Computed properties of TiCu7Au2 (C2/m)

This crystal was modelled from TiAu9 (C2/m; itself a constructed crystal) by replacing 77.8% of the Au by Cu in an ordered pattern.

We optimised the atoms and lattice with plane-wave r2SCAN in VASP, keeping the symmetry. For comparison we relaxed it with the machine-learned potential MACE-MPA-0.

Computing times, on virtual CPUs of a shared Intel Xeon server
Method | k-points | One run
r2SCAN (VASP) | 9×9×4 | not given
r2SCAN (GPAW) | 9×9×4 | 4.4 min on 8 CPUs
MACE-MPA-0 | n/a | under 1 s on 1 CPU
One run is the wall time to compute the 10-atom cell from scratch, at fixed geometry with those k-points, plus any analysis of its bands, orbitals and charges, which differs between methods.

The density of states is a broadened average over interpolated bands, and can be 20% or more from the value at the Fermi level itself.

data_TiCu7Au2
_symmetry_space_group_name_H-M 'C2/m'
_symmetry_Int_Tables_number 12
_cell_length_a 8.36
_cell_length_b 3.734
_cell_length_c 8.486
_cell_angle_alpha 90
_cell_angle_beta 91.5
_cell_angle_gamma 90
loop_
_atom_site_label
_atom_site_fract_x
_atom_site_fract_y
_atom_site_fract_z
Ti1 0 0 0
Cu1 0 0.5 0.5
Au1 0.0952 0 0.3034
Cu2 0.2036 0 0.6015
Cu3 0.7017 0 0.0957
Cu4 0.3932 0 0.1965

Method | Formation energy (eV/atom) | Volume per atom (Å³) | Bulk modulus (GPa) | Density of states within 0.4 eV of E_F (states/eV per atom)
r2SCAN | −0.066 | 13.24 | n/a | 0.43
MACE-MPA-0 | −0.060 | 13.67 | 136 | n/a

It has no band gap in r2SCAN, and the states at the Fermi level are mainly Ti d and Cu d. The force field EAM has no result, as it relaxes the crystal to another structure.

At 0 K, MACE-MPA-0 finds no imaginary vibration in a supercell of 80 atoms.